Relaxed crystal structures

CoPtO2 (P63/mmc), relaxed in r2SCAN:
{"group": "P6_3/mmc", "cell": {"a": 2.82, "c": 11.875}, "sites": [["Pt", "2c", "1/3", "2/3", 0.25], ["Co", "2a", 0, 0, 0], ["O", "4f", "1/3", "2/3", 0.0815]]}

PtAlO2 (P63/mmc), relaxed in r2SCAN:
{"group": "P6_3/mmc", "cell": {"a": 2.824, "c": 12.006}, "sites": [["Pt", "2c", "1/3", "2/3", 0.25], ["Al", "2a", 0, 0, 0], ["O", "4f", "1/3", "2/3", 0.0799]]}

AgMgO2 (P63/mmc), relaxed in r2SCAN:
{"group": "P6_3/mmc", "cell": {"a": 3.067, "c": 12.076}, "sites": [["Ag", "2c", "1/3", "2/3", 0.25], ["Mg", "2a", 0, 0, 0], ["O", "4f", "1/3", "2/3", 0.0875]]}

YTe (P63/mmc), relaxed in r2SCAN:
{"group": "P6_3/mmc", "cell": {"a": 4.299, "c": 14.693}, "sites": [["Te", "2c", "1/3", "2/3", 0.25], ["Te", "2a", 0, 0, 0], ["Y", "4f", "1/3", "2/3", 0.6178]]}

BaYTe2 (P63/mmc), relaxed in r2SCAN:
{"group": "P6_3/mmc", "cell": {"a": 4.533, "c": 15.872}, "sites": [["Ba", "2c", "1/3", "2/3", 0.25], ["Y", "2a", 0, 0, 0], ["Te", "4f", "1/3", "2/3", 0.6075]]}

AcTe (P63/mmc), relaxed in r2SCAN:
{"group": "P6_3/mmc", "cell": {"a": 4.637, "c": 16.36}, "sites": [["Te", "2c", "1/3", "2/3", 0.25], ["Te", "2a", 0, 0, 0], ["Ac", "4f", "1/3", "2/3", 0.6184]]}

Ac2AsTe (P63/mmc), relaxed in PBEsol:
{"group": "P6_3/mmc", "cell": {"a": 4.506, "c": 15.641}, "sites": [["Te", "2c", "1/3", "2/3", 0.25], ["As", "2a", 0, 0, 0], ["Ac", "4f", "1/3", "2/3", 0.6097]]}

BaAcTe2 (P63/mmc), relaxed in PBEsol:
{"group": "P6_3/mmc", "cell": {"a": 4.693, "c": 16.089}, "sites": [["Ba", "2c", "1/3", "2/3", 0.25], ["Ac", "2a", 0, 0, 0], ["Te", "4f", "1/3", "2/3", 0.6186]]}

BaYTe2 (P63/mmc), relaxed in PBEsol:
{"group": "P6_3/mmc", "cell": {"a": 4.448, "c": 15.669}, "sites": [["Ba", "2c", "1/3", "2/3", 0.25], ["Y", "2a", 0, 0, 0], ["Te", "4f", "1/3", "2/3", 0.6083]]}

BaThTe2 (P63/mmc), relaxed in r2SCAN:
{"group": "P6_3/mmc", "cell": {"a": 4.531, "c": 16.354}, "sites": [["Ba", "2c", "1/3", "2/3", 0.25], ["Th", "2a", 0, 0, 0], ["Te", "4f", "1/3", "2/3", 0.6129]]}
